Relaxed structures from a DFT study of Sc in place of Al paired with Sc in place of Al at the 180° domain wall on (10-10) in wurtzite AlN

They can include metastable forms and reference structures, such as a clean host or a free molecule. Learned potentials proposed many of the starting structures, and made any amorphous part.

The defect with the wall at one place (Al214N216Sc2), relaxed in r2SCAN+rVV10:
432
Lattice="14.9181 0 0 0 12.4148 0 -0.0006 1.5534 24.2525" pbc="T T T"
N 2.723 2.242 0.942
Al 4.643 2.242 0.948
N 7.694 2.242 0.943
Al 9.613 2.242 0.948
N 12.667 2.242 0.944
Al 14.587 2.242 0.948
N 2.724 5.346 0.943
Al 4.643 5.346 0.949
N 7.694 5.346 0.943
Al 9.613 5.346 0.949
N 12.666 5.346 0.945
N 7.694 8.45 0.942
N 12.666 8.45 0.942
N 2.724 8.45 0.941
Al 4.643 8.45 0.947
Al 9.613 8.45 0.948
Al 14.586 8.45 0.945
N 2.723 11.553 0.942
Al 4.643 11.553 0.948
N 7.694 11.554 0.942
Al 9.613 11.554 0.948
N 12.666 11.553 0.943
Al 14.587 11.553 0.947
Al 14.586 5.346 0.951
N 0.253 0.69 1.81
Al 2.141 0.69 1.802
N 5.226 0.69 1.814
Al 7.113 0.691 1.805
N 10.197 0.691 1.815
Al 12.085 0.69 1.804
N 0.254 3.794 1.811
Al 2.141 3.794 1.803
N 5.226 3.794 1.815
Al 7.113 3.794 1.805
N 10.197 3.794 1.815
Al 12.084 3.794 1.804
N 0.254 6.9 1.809
Al 2.141 6.899 1.801
N 5.226 6.898 1.814
Al 7.113 6.898 1.805
N 10.196 6.898 1.815
Al 12.083 6.899 1.803
N 0.253 10 1.809
Al 2.141 10.001 1.802
N 5.226 10.002 1.814
Al 7.113 10.002 1.804
N 10.197 10.002 1.815
Al 12.084 10.001 1.803
N 2.733 0.69 3.6
Al 4.627 0.69 3.607
N 7.705 0.69 3.603
Al 9.599 0.69 3.608
N 12.677 0.689 3.601
Al 14.572 0.689 3.601
N 2.733 3.794 3.6
Al 4.627 3.794 3.607
N 7.704 3.794 3.603
Al 9.598 3.794 3.608
N 12.676 3.794 3.601
Al 14.572 3.795 3.602
N 2.734 6.899 3.597
Al 4.628 6.898 3.606
N 7.704 6.898 3.603
Al 9.598 6.898 3.608
N 12.675 6.898 3.599
Al 14.571 6.9 3.597
N 2.733 9.999 3.598
Al 4.628 10.001 3.607
N 7.704 10.001 3.602
Al 9.598 10.001 3.607
N 12.676 10 3.599
Al 14.571 9.998 3.599
N 0.246 2.242 4.484
Al 2.145 2.242 4.49
N 5.219 2.242 4.496
Al 7.117 2.242 4.495
N 10.191 2.242 4.497
Al 12.09 2.242 4.493
Al 2.146 5.348 4.489
N 5.22 5.347 4.495
Al 7.118 5.346 4.495
N 10.189 5.346 4.496
Al 12.087 5.347 4.491
N 0.246 5.352 4.48
N 0.246 8.447 4.489
Al 2.145 8.448 4.491
N 5.22 8.449 4.496
Al 7.117 8.45 4.496
N 10.19 8.45 4.498
Al 12.088 8.449 4.492
N 0.247 11.547 4.48
Al 2.145 11.551 4.489
N 5.22 11.553 4.495
Al 7.118 11.553 4.495
N 10.19 11.553 4.496
Al 12.088 11.552 4.491
N 2.733 2.242 6.284
Al 4.63 2.242 6.288
N 7.706 2.242 6.288
Al 9.602 2.242 6.289
N 12.678 2.242 6.286
Al 14.578 2.242 6.274
Al 4.631 5.348 6.287
N 7.705 5.347 6.288
Al 9.601 5.347 6.289
N 12.674 5.349 6.282
N 2.736 5.351 6.279
Al 14.572 5.357 6.265
N 2.734 8.447 6.283
Al 4.63 8.449 6.288
N 7.705 8.449 6.289
Al 9.601 8.449 6.29
N 12.676 8.447 6.285
Al 14.574 8.445 6.278
N 2.736 11.548 6.28
N 12.675 11.549 6.282
Al 14.573 11.54 6.265
Al 4.632 11.551 6.287
N 7.705 11.552 6.288
Al 9.602 11.552 6.288
N 0.248 0.673 7.136
N 0.248 3.813 7.136
Al 2.145 0.684 7.169
N 5.222 0.69 7.179
Al 7.116 0.69 7.18
N 10.19 0.689 7.183
Al 12.087 0.688 7.175
Al 2.146 3.8 7.169
N 5.222 3.795 7.178
Al 7.117 3.794 7.18
N 10.188 3.795 7.184
Al 12.085 3.796 7.175
N 0.245 6.897 7.177
Al 2.144 6.897 7.178
N 5.219 6.898 7.184
Al 7.116 6.898 7.183
N 10.19 6.898 7.185
Al 12.087 6.897 7.18
N 0.246 9.993 7.165
Al 2.145 9.998 7.175
N 5.221 10 7.182
Al 7.117 10.001 7.183
N 10.189 10.001 7.184
Al 12.086 9.999 7.177
Al 14.582 0.671 8.919
Al 14.578 3.815 8.915
N 2.749 0.676 8.96
Al 4.642 0.684 8.973
N 7.698 0.69 8.974
Al 9.594 0.688 8.974
N 12.678 0.688 8.969
N 2.75 3.811 8.958
Al 4.641 3.802 8.971
N 7.697 3.795 8.976
Al 9.594 3.796 8.976
N 12.675 3.796 8.967
N 2.731 6.899 8.972
Al 4.63 6.9 8.977
N 7.706 6.899 8.975
Al 9.603 6.898 8.977
N 12.677 6.896 8.973
Al 14.576 6.895 8.97
N 2.735 9.995 8.966
Al 4.633 9.999 8.975
N 7.707 10.001 8.976
Al 9.604 10.001 8.979
N 12.674 9.997 8.969
Al 14.574 9.986 8.951
N 0.302 2.247 9.673
Al 2.171 2.245 9.814
Al 12.059 2.242 9.846
N 0.247 11.534 9.828
N 5.211 2.244 9.873
Al 7.112 2.242 9.87
N 10.169 2.241 9.864
N 0.244 5.341 9.871
Al 2.146 5.346 9.866
Al 7.112 5.349 9.865
N 10.186 5.345 9.875
Al 12.083 5.346 9.865
N 5.222 5.351 9.871
N 0.243 8.446 9.865
Al 2.142 8.449 9.864
N 5.22 8.45 9.873
Al 7.113 8.45 9.866
N 10.189 8.449 9.873
Al 12.083 8.447 9.864
Al 2.146 11.547 9.854
N 5.226 11.549 9.868
Al 7.116 11.551 9.866
N 10.186 11.556 9.876
Al 12.082 11.551 9.859
Sc 14.634 2.283 11.621
N 2.762 11.532 11.643
Al 14.573 11.492 11.621
Al 4.611 2.25 11.669
N 7.713 2.239 11.664
Al 9.608 2.239 11.678
N 2.698 2.26 11.651
N 12.572 2.251 11.656
N 7.7 5.349 11.661
N 2.756 5.363 11.657
Al 4.638 5.355 11.671
Al 9.585 5.352 11.672
N 12.678 5.352 11.662
Al 14.57 5.395 11.68
Al 9.596 8.45 11.67
N 12.676 8.449 11.659
Al 14.566 8.45 11.664
N 2.745 8.453 11.657
Al 4.631 8.453 11.673
N 7.71 8.451 11.66
Al 4.641 11.545 11.666
N 12.683 11.543 11.654
N 7.707 11.558 11.663
Al 9.593 11.554 11.677
N 0.315 12.982 12.446
N 5.202 3.795 12.541
Al 7.13 3.792 12.533
N 10.146 3.805 12.547
Al 12.06 3.813 12.537
N 0.242 6.93 12.539
Al 2.162 6.907 12.53
N 5.212 6.903 12.541
Al 7.128 6.902 12.534
N 10.17 6.9 12.54
Al 12.089 6.902 12.535
N 0.236 9.979 12.537
Al 2.157 9.999 12.528
N 5.219 10 12.542
Al 7.135 10.002 12.534
N 10.17 10.001 12.537
Al 12.089 9.996 12.532
Al 2.204 13.078 12.524
N 5.193 13.11 12.534
Al 7.119 13.109 12.534
Al 12.091 13.094 12.527
Al 2.185 3.834 12.563
N 0.288 3.944 12.626
N 10.181 13.096 12.561
N 2.29 3.804 14.442
Al 5.31 3.799 14.423
N 7.232 3.796 14.412
Al 10.255 3.806 14.424
N 12.167 3.819 14.413
Al 0.343 6.904 14.419
N 2.264 6.899 14.411
Al 5.31 6.903 14.419
N 7.228 6.902 14.412
Al 10.27 6.899 14.421
N 12.187 6.9 14.412
Al 0.334 9.954 14.424
N 2.254 9.998 14.409
Al 5.317 10.001 14.42
N 7.238 10.004 14.413
Al 10.264 9.996 14.417
N 12.175 9.986 14.409
Sc 0.219 13.091 14.447
N 2.337 13.109 14.4
Al 5.287 13.106 14.419
N 7.216 13.106 14.411
Al 10.303 13.107 14.432
N 12.278 13.107 14.419
Al 0.37 3.875 14.476
Al 2.856 2.247 15.293
N 4.741 2.25 15.3
Al 7.805 2.239 15.276
N 9.703 2.239 15.293
Al 12.757 2.3 15.309
Al 2.854 5.36 15.295
N 4.737 5.354 15.295
Al 7.801 5.351 15.282
N 9.685 5.354 15.298
Al 12.779 5.359 15.284
N 14.665 5.397 15.324
N 9.69 8.45 15.294
Al 12.778 8.443 15.28
N 14.665 8.423 15.299
Al 2.84 8.451 15.28
N 4.728 8.453 15.291
Al 7.806 8.451 15.282
Al 2.847 11.545 15.282
N 4.734 11.545 15.295
Al 12.751 11.504 15.316
Al 7.81 11.561 15.276
N 9.707 11.559 15.293
N 14.623 2.412 15.381
N 14.614 11.386 15.394
N 2.244 2.247 17.089
Al 5.329 2.246 17.09
N 7.223 2.245 17.079
Al 10.283 2.247 17.097
Al 0.347 2.281 17.128
N 12.172 2.25 17.1
N 7.216 5.35 17.082
Al 0.346 5.364 17.109
N 2.246 5.353 17.088
Al 5.324 5.351 17.091
Al 10.291 5.351 17.089
N 12.187 5.351 17.084
Al 0.344 8.448 17.094
N 2.244 8.453 17.079
Al 5.321 8.452 17.087
N 7.215 8.451 17.08
Al 10.293 8.451 17.087
N 12.188 8.452 17.081
Al 0.347 11.518 17.132
N 2.244 11.552 17.083
Al 5.326 11.554 17.087
N 7.222 11.555 17.078
Al 10.281 11.553 17.099
N 12.169 11.551 17.104
Al 2.835 3.8 17.98
N 4.733 3.798 17.978
Al 7.803 3.799 17.975
N 9.698 3.801 17.98
Al 12.775 3.805 17.987
N 14.673 3.821 18.017
Al 2.831 6.904 17.98
N 4.729 6.902 17.979
Al 7.804 6.901 17.975
N 9.702 6.902 17.979
Al 12.776 6.902 17.98
N 14.673 6.907 17.997
Al 2.834 10.001 17.978
N 4.732 10.003 17.978
Al 7.801 10.002 17.974
N 9.697 9.999 17.98
Al 12.775 9.997 17.988
N 14.672 9.98 18.018
Al 2.832 13.106 17.975
N 4.732 13.107 17.975
Al 7.802 13.108 17.976
N 9.696 13.108 17.982
Al 12.771 13.108 17.978
N 14.674 13.108 17.974
Al 0.347 3.806 19.794
N 2.246 3.799 19.775
Al 5.318 3.797 19.773
N 7.215 3.797 19.769
Al 10.288 3.798 19.774
N 12.185 3.8 19.777
Al 0.344 6.903 19.785
N 2.244 6.902 19.773
Al 5.318 6.901 19.772
N 7.216 6.901 19.768
Al 10.289 6.901 19.773
N 12.187 6.901 19.773
Al 0.347 9.995 19.794
N 2.246 10.002 19.773
Al 5.317 10.004 19.772
N 7.215 10.004 19.768
Al 10.287 10.002 19.774
N 12.184 10.001 19.778
Al 0.343 13.108 19.774
N 2.243 13.107 19.769
Al 5.317 13.107 19.77
N 7.214 13.108 19.768
Al 10.29 13.108 19.774
N 12.189 13.108 19.773
Al 2.835 2.244 20.659
N 4.73 2.244 20.663
Al 7.807 2.244 20.657
N 9.701 2.245 20.664
Al 12.779 2.246 20.661
N 14.675 2.245 20.668
N 4.731 5.349 20.664
Al 7.807 5.349 20.658
N 9.701 5.35 20.665
Al 2.837 5.35 20.662
Al 12.78 5.351 20.664
N 14.675 5.354 20.68
N 14.674 8.448 20.682
Al 2.837 8.452 20.662
N 4.731 8.452 20.665
Al 7.806 8.452 20.658
N 9.7 8.451 20.666
Al 12.779 8.45 20.665
Al 2.835 11.556 20.659
N 4.73 11.556 20.663
Al 7.806 11.556 20.657
N 9.701 11.556 20.664
Al 12.779 11.555 20.66
N 14.675 11.556 20.668
Al 0.349 2.244 22.465
N 2.237 2.244 22.452
Al 5.322 2.244 22.461
N 7.209 2.244 22.451
Al 10.293 2.245 22.462
N 12.18 2.245 22.453
N 2.238 5.349 22.454
Al 5.322 5.348 22.462
N 7.209 5.348 22.451
Al 10.293 5.349 22.463
N 12.179 5.349 22.456
Al 0.35 5.35 22.471
Al 0.35 8.45 22.472
N 2.238 8.452 22.455
Al 5.323 8.452 22.462
N 7.209 8.452 22.451
Al 10.292 8.451 22.463
N 12.179 8.451 22.456
Al 0.349 11.557 22.464
N 2.237 11.556 22.451
Al 5.322 11.556 22.461
N 7.209 11.556 22.45
Al 10.293 11.556 22.462
N 12.18 11.556 22.453
Al 2.821 3.796 23.318
N 4.741 3.796 23.323
Al 7.792 3.796 23.318
N 9.711 3.796 23.324
Al 12.764 3.796 23.319
N 14.684 3.796 23.325
Al 2.823 6.9 23.32
N 4.742 6.9 23.324
Al 7.792 6.9 23.318
N 9.711 6.9 23.325
Al 12.764 6.9 23.322
N 14.684 6.9 23.331
Al 2.822 10.005 23.318
N 4.741 10.004 23.323
Al 7.792 10.004 23.317
N 9.711 10.004 23.324
Al 12.764 10.004 23.318
N 14.684 10.005 23.324
Al 2.821 13.107 23.318
N 4.74 13.107 23.323
Al 7.792 13.107 23.317
N 9.711 13.107 23.323
Al 12.764 13.107 23.318
N 14.684 13.107 23.324

The defect with the wall at one place (Al214N216Sc2), relaxed in r2SCAN+rVV10:
432
Lattice="14.9181 0 0 0 12.4148 0 -0.0006 1.5534 24.2525" pbc="T T T"
N 2.725 2.242 0.944
N 7.696 2.242 0.942
Al 9.616 2.242 0.948
N 12.668 2.242 0.941
Al 14.587 2.242 0.947
N 2.726 5.346 0.945
N 7.696 5.346 0.943
Al 9.616 5.346 0.949
N 12.667 5.346 0.943
Al 14.586 5.346 0.949
N 2.726 8.449 0.943
Al 4.645 8.449 0.949
N 7.696 8.449 0.942
Al 9.615 8.45 0.947
N 12.667 8.449 0.94
Al 14.587 8.45 0.945
N 2.725 11.553 0.943
Al 4.644 11.553 0.949
N 7.697 11.553 0.942
Al 9.616 11.553 0.948
N 12.668 11.553 0.94
Al 14.588 11.553 0.946
Al 4.644 2.242 0.95
Al 4.645 5.346 0.951
N 0.254 0.689 1.81
Al 2.142 0.69 1.803
N 5.227 0.69 1.815
Al 7.115 0.69 1.804
N 10.198 0.69 1.815
Al 12.086 0.69 1.802
N 0.254 3.794 1.811
Al 2.141 3.794 1.804
N 5.228 3.794 1.816
Al 7.115 3.794 1.805
N 10.198 3.793 1.815
Al 12.085 3.793 1.803
N 0.254 6.899 1.809
Al 2.142 6.898 1.803
N 5.228 6.898 1.815
Al 7.115 6.898 1.804
N 10.197 6.898 1.814
Al 12.085 6.898 1.802
N 0.254 10 1.809
Al 2.142 10.001 1.803
N 5.228 10.001 1.815
Al 7.115 10.001 1.804
N 10.198 10.001 1.814
Al 12.085 10.001 1.802
N 2.732 0.689 3.601
Al 4.627 0.689 3.608
N 7.705 0.69 3.603
Al 9.599 0.69 3.607
N 12.677 0.689 3.6
Al 14.572 0.688 3.602
N 2.732 3.794 3.602
Al 4.627 3.794 3.608
N 7.705 3.793 3.603
Al 9.599 3.793 3.608
N 12.676 3.794 3.6
Al 14.572 3.795 3.602
N 2.733 6.898 3.599
Al 4.628 6.898 3.607
N 7.704 6.898 3.602
Al 9.598 6.898 3.607
N 12.675 6.898 3.599
Al 14.57 6.9 3.598
N 2.733 9.999 3.599
Al 4.628 10 3.607
N 7.705 10.001 3.602
Al 9.599 10 3.607
N 12.676 9.999 3.599
Al 14.571 9.997 3.599
N 0.246 2.241 4.485
Al 2.144 2.241 4.492
N 5.218 2.242 4.497
Al 7.117 2.242 4.495
N 10.191 2.242 4.497
Al 12.09 2.241 4.492
Al 2.145 5.348 4.49
N 5.22 5.346 4.496
Al 7.117 5.346 4.495
N 10.189 5.346 4.496
Al 12.087 5.346 4.491
N 0.246 5.351 4.481
N 0.245 8.447 4.49
Al 2.144 8.448 4.492
N 5.219 8.449 4.497
Al 7.117 8.449 4.495
N 10.19 8.449 4.497
Al 12.088 8.448 4.493
N 0.246 11.547 4.481
Al 2.144 11.55 4.49
N 5.219 11.552 4.496
Al 7.117 11.552 4.495
N 10.189 11.552 4.496
Al 12.087 11.551 4.49
N 2.731 2.241 6.286
Al 4.628 2.242 6.288
N 7.704 2.242 6.288
Al 9.6 2.241 6.288
N 12.676 2.241 6.285
Al 14.576 2.241 6.274
Al 4.63 5.347 6.287
N 7.704 5.347 6.288
Al 9.6 5.347 6.287
N 12.673 5.348 6.282
N 2.734 5.35 6.281
Al 14.57 5.356 6.267
N 2.732 8.447 6.284
Al 4.628 8.448 6.288
N 7.704 8.449 6.288
Al 9.6 8.448 6.289
N 12.675 8.447 6.285
Al 14.572 8.445 6.28
N 2.733 11.547 6.281
N 12.673 11.549 6.282
Al 14.571 11.54 6.267
Al 4.629 11.551 6.287
N 7.703 11.552 6.288
Al 9.6 11.551 6.287
N 0.246 0.672 7.14
N 0.246 3.811 7.139
Al 2.143 0.684 7.172
N 5.219 0.689 7.179
Al 7.114 0.69 7.18
N 10.187 0.688 7.182
Al 12.085 0.687 7.176
Al 2.144 3.8 7.171
N 5.22 3.794 7.179
Al 7.114 3.794 7.18
N 10.186 3.795 7.182
Al 12.084 3.795 7.175
N 0.243 6.897 7.178
Al 2.142 6.897 7.18
N 5.218 6.898 7.184
Al 7.115 6.898 7.184
N 10.189 6.897 7.185
Al 12.086 6.897 7.181
N 0.244 9.994 7.168
Al 2.142 9.998 7.177
N 5.218 10 7.183
Al 7.115 10 7.183
N 10.188 10 7.183
Al 12.084 9.998 7.178
Al 14.576 0.67 8.921
Al 14.574 3.812 8.918
N 2.745 0.675 8.963
Al 4.636 0.683 8.971
N 7.693 0.689 8.974
Al 9.588 0.687 8.971
N 12.673 0.688 8.969
N 2.747 3.81 8.96
Al 4.637 3.802 8.97
N 7.693 3.796 8.975
Al 9.589 3.797 8.971
N 12.673 3.794 8.968
N 2.728 6.899 8.972
Al 4.626 6.899 8.975
N 7.704 6.899 8.975
Al 9.6 6.897 8.976
N 12.674 6.895 8.974
Al 14.573 6.895 8.97
N 2.731 9.995 8.969
Al 4.628 9.998 8.974
N 7.703 9.999 8.975
Al 9.599 9.999 8.975
N 12.671 9.998 8.97
Al 14.57 9.989 8.956
N 0.298 2.245 9.682
Al 2.169 2.244 9.822
N 0.243 11.537 9.839
N 5.206 2.243 9.873
Al 7.108 2.243 9.872
N 10.162 2.243 9.859
Al 12.054 2.242 9.852
N 0.242 5.34 9.871
Al 2.146 5.347 9.87
Al 7.112 5.35 9.87
N 10.184 5.344 9.874
Al 12.084 5.344 9.87
N 5.219 5.351 9.871
N 0.24 8.445 9.866
Al 2.141 8.448 9.87
N 5.216 8.449 9.873
Al 7.113 8.449 9.871
N 10.187 8.449 9.873
Al 12.084 8.448 9.868
Al 2.145 11.546 9.864
N 5.221 11.549 9.867
Al 7.112 11.55 9.867
N 10.181 11.553 9.872
Al 12.08 11.551 9.865
Sc 14.63 2.267 11.627
Al 14.571 11.499 11.631
N 7.691 2.244 11.664
Al 9.596 2.245 11.665
N 12.556 2.243 11.661
N 2.69 2.258 11.658
Al 4.613 2.251 11.665
N 7.693 5.349 11.664
N 12.672 5.348 11.665
N 2.744 5.364 11.659
Al 4.636 5.356 11.665
Al 9.589 5.351 11.667
Al 14.575 5.388 11.675
N 2.732 8.45 11.662
Al 4.629 8.449 11.667
N 7.703 8.449 11.663
Al 9.599 8.45 11.666
Al 14.568 8.449 11.66
N 12.668 8.45 11.661
N 2.757 11.53 11.651
Al 4.643 11.543 11.661
Al 9.579 11.548 11.664
N 12.667 11.55 11.659
N 7.683 11.552 11.664
N 0.333 12.977 12.493
Al 2.187 13.075 12.545
Al 12.027 13.094 12.548
Al 2.167 3.835 12.585
N 5.207 3.797 12.562
Al 7.105 3.796 12.554
N 10.159 3.804 12.572
Al 12.05 3.807 12.564
N 0.243 6.925 12.566
Al 2.139 6.906 12.559
N 5.218 6.902 12.567
Al 7.111 6.901 12.559
N 10.183 6.899 12.563
Al 12.077 6.901 12.555
N 0.242 9.978 12.565
Al 2.141 9.997 12.558
N 5.221 9.996 12.564
Al 7.109 9.997 12.556
N 10.178 10.002 12.565
Al 12.075 10 12.555
N 5.191 13.11 12.567
Al 7.1 13.109 12.559
N 10.142 13.095 12.559
N 0.294 3.936 12.653
N 12.674 6.901 14.349
N 2.751 9.989 14.35
N 12.675 10.001 14.35
N 2.768 3.817 14.371
Al 4.643 3.805 14.371
N 7.69 3.799 14.353
Al 9.574 3.803 14.37
N 12.674 3.803 14.355
Al 14.569 3.87 14.411
N 2.74 6.901 14.354
Al 4.626 6.901 14.366
N 7.71 6.901 14.352
Al 9.596 6.901 14.364
Al 14.565 6.906 14.366
Al 4.634 9.995 14.362
N 7.698 10.001 14.352
Al 9.583 9.998 14.365
Al 14.569 9.957 14.371
N 2.702 13.107 14.378
Al 4.611 13.107 14.375
N 7.695 13.106 14.353
Al 9.588 13.105 14.369
N 12.559 13.105 14.352
Sc 14.622 13.089 14.415
N 5.199 2.243 15.237
Al 7.123 2.243 15.226
N 10.143 2.254 15.24
Al 12.057 2.259 15.223
Al 2.152 5.36 15.237
N 5.215 5.356 15.236
Al 7.128 5.354 15.226
N 10.17 5.35 15.235
Al 12.088 5.355 15.226
N 0.234 8.427 15.241
Al 2.152 8.447 15.227
N 5.211 8.448 15.234
Al 7.127 8.449 15.225
Al 12.093 8.45 15.223
N 10.174 8.451 15.232
N 10.144 11.544 15.243
Al 12.056 11.539 15.226
N 5.195 11.554 15.234
Al 7.122 11.554 15.224
Al 2.188 2.283 15.259
N 0.289 2.392 15.312
N 0.232 5.399 15.27
N 0.289 11.398 15.328
Al 2.185 11.516 15.261
N 2.29 2.245 17.138
Al 5.308 2.247 17.117
N 7.227 2.246 17.104
Al 10.267 2.246 17.118
N 12.191 2.247 17.101
N 2.26 5.348 17.117
Al 10.276 5.349 17.114
Al 0.339 5.359 17.134
Al 5.313 5.353 17.113
N 7.232 5.35 17.105
N 12.197 5.35 17.104
Al 5.312 8.449 17.112
Al 0.335 8.451 17.118
N 2.257 8.454 17.108
N 7.231 8.45 17.103
Al 10.278 8.452 17.112
N 12.199 8.453 17.102
N 2.292 11.555 17.14
Al 5.306 11.552 17.115
N 7.225 11.553 17.102
Al 10.267 11.554 17.119
N 12.19 11.553 17.102
Al 0.371 2.275 17.159
Al 0.373 11.524 17.167
Al 2.852 3.806 17.986
N 4.737 3.803 17.986
Al 7.808 3.798 17.969
N 9.695 3.799 17.984
Al 12.782 3.798 17.968
N 14.67 3.812 18.01
Al 2.84 6.903 17.974
N 4.727 6.901 17.983
Al 7.812 6.901 17.969
N 9.699 6.901 17.981
Al 12.783 6.902 17.969
N 14.669 6.906 17.997
Al 2.851 9.993 17.986
N 4.735 9.997 17.986
Al 7.808 10.002 17.968
N 9.694 10 17.984
Al 12.782 10.004 17.969
N 14.67 9.988 18.013
Al 2.86 13.108 17.992
N 4.743 13.107 17.989
Al 7.803 13.107 17.968
N 9.691 13.107 17.983
Al 12.785 13.108 17.957
N 14.681 13.108 17.975
Al 0.352 3.804 19.794
N 2.25 3.8 19.781
Al 5.328 3.798 19.781
N 7.222 3.796 19.77
Al 10.296 3.797 19.777
N 12.191 3.797 19.768
Al 0.35 6.903 19.787
N 2.248 6.901 19.774
Al 5.325 6.9 19.777
N 7.221 6.9 19.768
Al 10.296 6.9 19.776
N 12.191 6.901 19.768
Al 0.352 9.995 19.796
N 2.25 10 19.78
Al 5.328 10.002 19.78
N 7.222 10.003 19.769
Al 10.295 10.002 19.777
N 12.19 10.003 19.769
Al 0.352 13.108 19.781
N 2.249 13.108 19.781
Al 5.33 13.107 19.783
N 7.223 13.107 19.77
Al 10.297 13.107 19.774
N 12.195 13.108 19.76
Al 2.84 2.246 20.664
N 4.735 2.245 20.666
Al 7.813 2.244 20.656
N 9.708 2.244 20.663
Al 12.782 2.245 20.653
N 14.679 2.245 20.667
N 4.735 5.35 20.667
Al 7.811 5.349 20.656
N 9.706 5.349 20.665
Al 12.782 5.349 20.657
Al 2.84 5.351 20.664
N 14.678 5.353 20.676
Al 2.84 8.449 20.665
N 14.677 8.448 20.679
N 4.736 8.451 20.667
Al 7.811 8.451 20.656
N 9.706 8.451 20.665
Al 12.781 8.451 20.658
Al 2.839 11.554 20.663
N 4.735 11.555 20.666
Al 7.813 11.555 20.656
N 9.708 11.556 20.663
Al 12.782 11.556 20.653
N 14.679 11.556 20.666
N 12.185 2.244 22.449
N 12.185 11.556 22.448
Al 0.352 2.244 22.465
N 2.24 2.245 22.456
Al 5.326 2.245 22.465
N 7.213 2.244 22.451
Al 10.298 2.244 22.462
Al 0.352 5.35 22.47
N 2.24 5.349 22.457
Al 5.326 5.348 22.465
N 7.213 5.348 22.451
Al 10.297 5.348 22.463
N 12.183 5.348 22.451
Al 0.352 8.45 22.471
N 2.24 8.45 22.457
Al 5.327 8.451 22.465
N 7.213 8.451 22.451
Al 10.296 8.451 22.463
N 12.183 8.451 22.452
Al 0.352 11.556 22.465
N 2.24 11.555 22.456
Al 5.326 11.555 22.464
N 7.213 11.555 22.451
Al 10.298 11.555 22.462
Al 2.824 3.796 23.32
N 4.743 3.796 23.325
Al 7.796 3.796 23.317
N 9.715 3.796 23.323
Al 12.767 3.796 23.316
N 14.687 3.796 23.324
Al 2.825 6.899 23.322
N 4.744 6.9 23.326
Al 7.795 6.899 23.318
N 9.715 6.899 23.324
Al 12.767 6.899 23.318
N 14.686 6.9 23.329
Al 2.824 10.003 23.32
N 4.744 10.003 23.325
Al 7.796 10.003 23.317
N 9.715 10.004 23.323
Al 12.766 10.004 23.315
N 14.686 10.004 23.323
Al 2.824 13.107 23.32
N 4.743 13.107 23.325
Al 7.796 13.107 23.317
N 9.716 13.107 23.323
Al 12.767 13.107 23.315
N 14.687 13.107 23.323
